Relaxed structures: SrPtTeO6

Films of SrPtTeO6 with (11-20) faces were cut to different thicknesses. Each has the bulk's composition, and bare surfaces. Indices refer to the conventional cell of the ordered crystal (P312). The in-plane lattice was held at the bulk's, and all atoms relaxed.

The (11-20) surface of SrPtTeO6 (P312), 5.2 Å film, relaxed in HSE06:
18
Lattice="5.4139 0 0 0 9.0233 0 0 0 17.5944" pbc="T T F"
O 3.398 8.851 6.399
O 3.684 6.105 6.64
O 3.93 2.57 6.768
Pt 2.655 1.428 7.274
Sr 5.284 4.548 7.508
Te 2.758 7.413 7.473
O 1.133 6.627 7.628
O 1.733 0.121 8.174
O 1.822 2.942 8.41
O 3.592 7.454 9.185
O 3.681 4.632 9.421
O 4.281 2.116 9.966
Sr 0.13 0.036 10.086
Te 2.656 2.901 10.122
Pt 2.758 5.94 10.32
O 1.484 7.081 10.826
O 1.73 1.594 10.955
O 2.016 4.339 11.195

The (11-20) surface of SrPtTeO6 (P312), 5.2 Å film, relaxed in PBEsol:
18
Lattice="5.3645 0 0 0 9.0664 0 0 0 17.5944" pbc="T T F"
O 3.487 8.924 6.442
O 3.66 6.094 6.61
O 3.934 2.647 6.749
Pt 2.737 1.437 7.347
Te 2.732 7.433 7.429
Sr 5.261 4.558 7.542
O 1.062 6.68 7.531
O 1.723 0.114 8.17
O 1.813 2.911 8.403
O 3.552 7.445 9.191
O 3.642 4.647 9.424
Sr 0.103 0.025 10.053
O 4.302 2.147 10.063
Te 2.632 2.899 10.165
Pt 2.627 5.97 10.247
O 1.431 7.181 10.845
O 1.704 1.561 10.985
O 1.878 4.391 11.153

The (11-20) surface of SrPtTeO6 (P312), 5.2 Å film, relaxed in r2SCAN:
18
Lattice="5.4037 0 0 0 9.0618 0 0 0 17.5944" pbc="T T F"
O 3.478 8.877 6.432
O 3.63 6.079 6.678
O 4.007 2.589 6.765
Pt 2.727 1.434 7.286
Te 2.732 7.439 7.474
Sr 5.305 4.552 7.554
O 1.067 6.704 7.63
O 1.722 0.14 8.144
O 1.86 2.964 8.381
O 3.544 7.495 9.213
O 3.681 4.671 9.45
Sr 0.098 0.021 10.041
O 4.337 2.173 9.964
Te 2.672 2.909 10.12
Pt 2.676 5.965 10.308
O 1.397 7.119 10.829
O 1.774 1.549 10.916
O 1.926 4.346 11.162

The (11-20) surface of SrPtTeO6 (P312), 7.9 Å film, relaxed in HSE06:
27
Lattice="5.4139 0 0 0 9.0233 0 0 0 20.2116" pbc="T T F"
O 3.823 6.336 6.483
O 3.739 2.884 6.566
O 3.947 0.001 6.835
Sr 5.278 4.488 7.412
Pt 2.903 1.525 7.508
Te 3.001 7.523 7.575
O 1.758 8.874 8.085
O 1.797 6.157 8.31
O 1.725 2.904 8.464
O 3.901 7.343 9.237
O 3.75 1.623 9.259
O 3.84 4.471 9.48
Sr 0 0.015 10.106
Te 2.707 3.04 10.106
Pt 2.707 5.988 10.106
O 1.574 4.471 10.732
O 1.664 1.623 10.952
O 1.513 7.343 10.975
O 3.688 2.904 11.747
O 3.617 6.157 11.902
O 3.656 8.874 12.126
Te 2.413 7.523 12.637
Pt 2.511 1.525 12.703
Sr 0.136 4.488 12.799
O 1.467 0.001 13.377
O 1.675 2.884 13.646
O 1.591 6.336 13.729

The (11-20) surface of SrPtTeO6 (P312), 7.9 Å film, relaxed in PBEsol:
27
Lattice="5.3645 0 0 0 9.0664 0 0 0 20.2116" pbc="T T F"
O 3.642 2.922 6.535
O 3.92 6.342 6.512
O 3.866 0.038 6.723
Sr 5.238 4.491 7.442
Pt 2.866 1.522 7.481
Te 2.96 7.538 7.527
O 1.76 9.004 8.142
O 1.745 6.156 8.317
O 1.679 2.896 8.447
O 3.74 1.617 9.241
O 3.873 7.378 9.228
O 3.828 4.5 9.473
Te 2.682 3.046 10.106
Pt 2.682 6.019 10.106
Sr 0 9.06 10.106
O 1.537 4.5 10.738
O 1.624 1.617 10.971
O 1.492 7.378 10.984
O 3.685 2.896 11.764
O 3.619 6.156 11.895
O 3.605 9.004 12.07
Pt 2.499 1.522 12.731
Te 2.405 7.538 12.685
Sr 0.126 4.491 12.77
O 1.498 0.038 13.489
O 1.722 2.922 13.676
O 1.444 6.342 13.699

The (11-20) surface of SrPtTeO6 (P312), 7.9 Å film, relaxed in r2SCAN:
27
Lattice="5.4037 0 0 0 9.0618 0 0 0 20.2116" pbc="T T F"
O 3.679 2.917 6.531
O 3.874 6.352 6.496
O 3.915 0.013 6.776
Sr 5.284 4.494 7.419
Pt 2.883 1.53 7.485
Te 2.988 7.547 7.551
O 1.765 8.939 8.124
O 1.773 6.173 8.302
O 1.694 2.911 8.467
O 3.903 7.374 9.224
O 3.749 1.627 9.251
O 3.842 4.486 9.469
Sr 0 0.014 10.106
Te 2.702 3.048 10.106
Pt 2.702 6.014 10.106
O 1.561 4.486 10.743
O 1.655 1.627 10.961
O 1.501 7.374 10.988
O 3.71 2.911 11.744
O 3.63 6.173 11.91
O 3.639 8.939 12.088
Pt 2.521 1.53 12.726
Te 2.415 7.547 12.661
Sr 0.12 4.494 12.793
O 1.488 0.013 13.436
O 1.725 2.917 13.681
O 1.53 6.352 13.715

The (11-20) surface of SrPtTeO6 (P312), 10.5 Å film, relaxed in HSE06:
36
Lattice="5.4139 0 0 0 9.0233 0 0 0 22.8289" pbc="T T F"
O 3.779 6.328 6.467
O 3.724 2.875 6.555
O 3.97 0.006 6.86
Sr 5.255 4.489 7.418
Pt 2.909 1.533 7.518
Te 3.013 7.528 7.582
O 1.767 8.879 8.075
O 1.795 6.189 8.362
O 1.686 2.904 8.451
O 3.964 7.334 9.209
O 3.653 1.556 9.323
O 3.819 4.415 9.465
Te 2.63 3.028 10.112
Pt 2.776 6.004 10.12
Sr 0.126 9.011 10.064
O 1.608 4.52 10.774
O 1.553 1.722 11.038
O 1.736 7.4 11.089
O 3.678 2.889 11.74
O 3.861 6.234 11.791
O 3.806 0.008 12.055
Pt 2.638 1.493 12.709
Te 2.784 7.539 12.717
Sr 5.288 4.499 12.765
O 1.595 8.927 13.364
O 1.761 6.068 13.505
O 1.45 2.822 13.62
O 3.728 7.416 14.378
O 3.619 1.677 14.467
O 3.647 4.368 14.753
Te 2.401 3.016 15.247
Pt 2.505 6.044 15.311
Sr 0.158 9.001 15.411
O 1.444 4.518 15.969
O 1.69 7.387 16.274
O 1.635 1.816 16.362

The (11-20) surface of SrPtTeO6 (P312), 10.5 Å film, relaxed in PBEsol:
36
Lattice="5.3645 0 0 0 9.0664 0 0 0 22.8289" pbc="T T F"
O 3.633 2.913 6.543
O 3.891 6.338 6.467
O 3.911 0.053 6.761
Sr 5.223 4.5 7.443
Pt 2.878 1.531 7.508
Te 2.985 7.545 7.514
O 1.768 8.997 8.115
O 1.754 6.179 8.331
O 1.638 2.891 8.443
O 3.947 7.368 9.179
O 3.623 1.533 9.338
O 3.806 4.435 9.454
Te 2.595 3.036 10.127
Pt 2.753 6.034 10.089
Sr 0.123 9.049 10.063
O 1.567 4.564 10.771
O 1.497 1.73 11.083
O 1.705 7.435 11.052
O 3.867 6.263 11.745
O 3.659 2.901 11.777
O 3.797 0.031 12.058
Pt 2.611 1.5 12.74
Te 2.77 7.57 12.702
Sr 5.242 4.516 12.766
O 1.559 8.969 13.375
O 1.741 6.066 13.49
O 1.417 2.834 13.65
O 3.727 7.424 14.386
O 3.611 1.646 14.498
O 3.597 4.464 14.714
Te 2.38 3.012 15.315
Pt 2.486 6.064 15.321
Sr 0.141 9.033 15.386
O 1.453 4.586 16.068
O 1.731 7.447 16.286
O 1.474 1.804 16.362

The (11-20) surface of SrPtTeO6 (P312), 10.5 Å film, relaxed in r2SCAN:
36
Lattice="5.4037 0 0 0 9.0618 0 0 0 22.8289" pbc="T T F"
O 3.67 2.907 6.531
O 3.836 6.349 6.452
O 3.956 0.025 6.809
Sr 5.265 4.505 7.422
Pt 2.897 1.54 7.508
Te 3.008 7.554 7.54
O 1.775 8.938 8.097
O 1.778 6.2 8.326
O 1.65 2.907 8.459
O 3.977 7.357 9.175
O 3.628 1.541 9.345
O 3.819 4.417 9.454
Te 2.611 3.037 10.123
Pt 2.774 6.029 10.097
Sr 0.119 9.051 10.062
O 1.588 4.549 10.774
O 1.516 1.741 11.067
O 1.732 7.439 11.07
O 3.672 2.908 11.759
O 3.888 6.272 11.762
O 3.816 0.018 12.055
Pt 2.629 1.498 12.732
Te 2.792 7.568 12.706
Sr 5.284 4.52 12.767
O 1.584 8.948 13.375
O 1.776 6.072 13.484
O 1.427 2.827 13.654
O 3.754 7.438 14.37
O 3.626 1.669 14.503
O 3.629 4.408 14.732
Te 2.395 3.023 15.289
Pt 2.507 6.071 15.321
Sr 0.138 9.036 15.407
O 1.447 4.556 16.019
O 1.733 7.438 16.298
O 1.568 1.818 16.377
